Relaxed structures from a DFT study of BN (P63/mmc); layered hexagonal structure, in tension along [0001]

They can include metastable forms, forms that only their symmetry keeps from distorting, and reference structures, such as a clean host or a free molecule. Many lattices were held, and may come from another functional.

The crystal (BN), relaxed in r2SCAN+rVV10 with its tensile strain held at 1% and its other strains free:
{"group": "P6_3/mmc", "cell": {"a": 2.499, "c": 6.591}, "sites": [["B", "2c", "1/3", "2/3", 0.25], ["N", "2d", "1/3", "2/3", 0.75]]}

The crystal (BN), relaxed in r2SCAN+rVV10 with its tensile strain held at 2.5% and its other strains free:
{"group": "P6_3/mmc", "cell": {"a": 2.499, "c": 6.689}, "sites": [["B", "2c", "1/3", "2/3", 0.25], ["N", "2d", "1/3", "2/3", 0.75]]}

The crystal (BN), relaxed in r2SCAN+rVV10 with its tensile strain held at 5% and its other strains free:
{"group": "P6_3/mmc", "cell": {"a": 2.499, "c": 6.852}, "sites": [["B", "2c", "1/3", "2/3", 0.25], ["N", "2d", "1/3", "2/3", 0.75]]}

The crystal (BN), relaxed in r2SCAN+rVV10 with its tensile strain held at 7.5% and its other strains free:
{"group": "P6_3/mmc", "cell": {"a": 2.499, "c": 7.016}, "sites": [["B", "2c", "1/3", "2/3", 0.25], ["N", "2d", "1/3", "2/3", 0.75]]}

The crystal (BN), relaxed in r2SCAN+rVV10 with its tensile strain held at 10% and its other strains free:
{"group": "P6_3/mmc", "cell": {"a": 2.499, "c": 7.179}, "sites": [["B", "2c", "1/3", "2/3", 0.25], ["N", "2d", "1/3", "2/3", 0.75]]}

The crystal (BN), relaxed in r2SCAN+rVV10 with its tensile strain held at 12.5% and its other strains free:
{"group": "P6_3/mmc", "cell": {"a": 2.499, "c": 7.342}, "sites": [["B", "2c", "1/3", "2/3", 0.25], ["N", "2d", "1/3", "2/3", 0.75]]}

The crystal (BN), relaxed in r2SCAN+rVV10 with its tensile strain held at 17.5% and its other strains free:
{"group": "P6_3/mmc", "cell": {"a": 2.499, "c": 7.668}, "sites": [["B", "2c", "1/3", "2/3", 0.25], ["N", "2d", "1/3", "2/3", 0.75]]}

The crystal (BN), relaxed in r2SCAN+rVV10 with its tensile strain held at 20% and its other strains free:
{"group": "P6_3/mmc", "cell": {"a": 2.499, "c": 7.831}, "sites": [["B", "2c", "1/3", "2/3", 0.25], ["N", "2d", "1/3", "2/3", 0.75]]}

The crystal (BN), relaxed in r2SCAN+rVV10 with its tensile strain held at 15% and its other strains free:
{"group": "P6_3/mmc", "cell": {"a": 2.499, "c": 7.505}, "sites": [["B", "2c", "1/3", "2/3", 0.25], ["N", "2d", "1/3", "2/3", 0.75]]}

The crystal (BN), relaxed in rev-vdW-DF2 with its tensile strain held at 1% and its other strains free:
{"group": "P6_3/mmc", "cell": {"a": 2.511, "c": 6.608}, "sites": [["B", "2c", "1/3", "2/3", 0.25], ["N", "2d", "1/3", "2/3", 0.75]]}

The crystal (BN), relaxed in rev-vdW-DF2 with its tensile strain held at 2.5% and its other strains free:
{"group": "P6_3/mmc", "cell": {"a": 2.511, "c": 6.706}, "sites": [["B", "2c", "1/3", "2/3", 0.25], ["N", "2d", "1/3", "2/3", 0.75]]}

The crystal (BN), relaxed in rev-vdW-DF2 with its tensile strain held at 5% and its other strains free:
{"group": "P6_3/mmc", "cell": {"a": 2.511, "c": 6.869}, "sites": [["B", "2c", "1/3", "2/3", 0.25], ["N", "2d", "1/3", "2/3", 0.75]]}

The crystal (BN), relaxed in rev-vdW-DF2 with its tensile strain held at 7.5% and its other strains free:
{"group": "P6_3/mmc", "cell": {"a": 2.511, "c": 7.033}, "sites": [["B", "2c", "1/3", "2/3", 0.25], ["N", "2d", "1/3", "2/3", 0.75]]}

The crystal (BN), relaxed in rev-vdW-DF2 with its tensile strain held at 10% and its other strains free:
{"group": "P6_3/mmc", "cell": {"a": 2.511, "c": 7.197}, "sites": [["B", "2c", "1/3", "2/3", 0.25], ["N", "2d", "1/3", "2/3", 0.75]]}

The crystal (BN), relaxed in rev-vdW-DF2 with its tensile strain held at 12.5% and its other strains free:
{"group": "P6_3/mmc", "cell": {"a": 2.511, "c": 7.36}, "sites": [["B", "2c", "1/3", "2/3", 0.25], ["N", "2d", "1/3", "2/3", 0.75]]}

The crystal (BN), relaxed in rev-vdW-DF2 with its tensile strain held at 15% and its other strains free:
{"group": "P6_3/mmc", "cell": {"a": 2.511, "c": 7.524}, "sites": [["B", "2c", "1/3", "2/3", 0.25], ["N", "2d", "1/3", "2/3", 0.75]]}

The crystal (BN), relaxed in rev-vdW-DF2 with its tensile strain held at 20% and its other strains free:
{"group": "P6_3/mmc", "cell": {"a": 2.51, "c": 7.851}, "sites": [["B", "2c", "1/3", "2/3", 0.25], ["N", "2d", "1/3", "2/3", 0.75]]}

The crystal (BN), relaxed in rev-vdW-DF2 with its tensile strain held at 22.5% and its other strains free:
{"group": "P6_3/mmc", "cell": {"a": 2.51, "c": 8.014}, "sites": [["B", "2c", "1/3", "2/3", 0.25], ["N", "2d", "1/3", "2/3", 0.75]]}

The crystal (BN), relaxed in rev-vdW-DF2 with its tensile strain held at 17.5% and its other strains free:
{"group": "P6_3/mmc", "cell": {"a": 2.511, "c": 7.687}, "sites": [["B", "2c", "1/3", "2/3", 0.25], ["N", "2d", "1/3", "2/3", 0.75]]}

The crystal (BN), relaxed in optB88-vdW with its tensile strain held at 1% and its other strains free:
{"group": "P6_3/mmc", "cell": {"a": 2.511, "c": 6.657}, "sites": [["B", "2c", "1/3", "2/3", 0.25], ["N", "2d", "1/3", "2/3", 0.75]]}

The crystal (BN), relaxed in optB88-vdW with its tensile strain held at 2.5% and its other strains free:
{"group": "P6_3/mmc", "cell": {"a": 2.511, "c": 6.756}, "sites": [["B", "2c", "1/3", "2/3", 0.25], ["N", "2d", "1/3", "2/3", 0.75]]}

The crystal (BN), relaxed in optB88-vdW with its tensile strain held at 5% and its other strains free:
{"group": "P6_3/mmc", "cell": {"a": 2.511, "c": 6.92}, "sites": [["B", "2c", "1/3", "2/3", 0.25], ["N", "2d", "1/3", "2/3", 0.75]]}

The crystal (BN), relaxed in optB88-vdW with its tensile strain held at 7.5% and its other strains free:
{"group": "P6_3/mmc", "cell": {"a": 2.511, "c": 7.085}, "sites": [["B", "2c", "1/3", "2/3", 0.25], ["N", "2d", "1/3", "2/3", 0.75]]}

The crystal (BN), relaxed in optB88-vdW with its tensile strain held at 10% and its other strains free:
{"group": "P6_3/mmc", "cell": {"a": 2.511, "c": 7.25}, "sites": [["B", "2c", "1/3", "2/3", 0.25], ["N", "2d", "1/3", "2/3", 0.75]]}

The crystal (BN), relaxed in optB88-vdW with its tensile strain held at 12.5% and its other strains free:
{"group": "P6_3/mmc", "cell": {"a": 2.511, "c": 7.415}, "sites": [["B", "2c", "1/3", "2/3", 0.25], ["N", "2d", "1/3", "2/3", 0.75]]}

The crystal (BN), relaxed in optB88-vdW with its tensile strain held at 15% and its other strains free:
{"group": "P6_3/mmc", "cell": {"a": 2.511, "c": 7.58}, "sites": [["B", "2c", "1/3", "2/3", 0.25], ["N", "2d", "1/3", "2/3", 0.75]]}

The crystal (BN), relaxed in optB88-vdW with its tensile strain held at 13.75% and its other strains free:
{"group": "P6_3/mmc", "cell": {"a": 2.511, "c": 7.497}, "sites": [["B", "2c", "1/3", "2/3", 0.25], ["N", "2d", "1/3", "2/3", 0.75]]}

The crystal (BN), relaxed in optB88-vdW with its tensile strain held at 20% and its other strains free:
{"group": "P6_3/mmc", "cell": {"a": 2.511, "c": 7.909}, "sites": [["B", "2c", "1/3", "2/3", 0.25], ["N", "2d", "1/3", "2/3", 0.75]]}

The crystal (BN), relaxed in optB88-vdW with its tensile strain held at 22.5% and its other strains free:
{"group": "P6_3/mmc", "cell": {"a": 2.511, "c": 8.074}, "sites": [["B", "2c", "1/3", "2/3", 0.25], ["N", "2d", "1/3", "2/3", 0.75]]}

The crystal (BN), relaxed in optB88-vdW with its tensile strain held at 17.5% and its other strains free:
{"group": "P6_3/mmc", "cell": {"a": 2.511, "c": 7.744}, "sites": [["B", "2c", "1/3", "2/3", 0.25], ["N", "2d", "1/3", "2/3", 0.75]]}
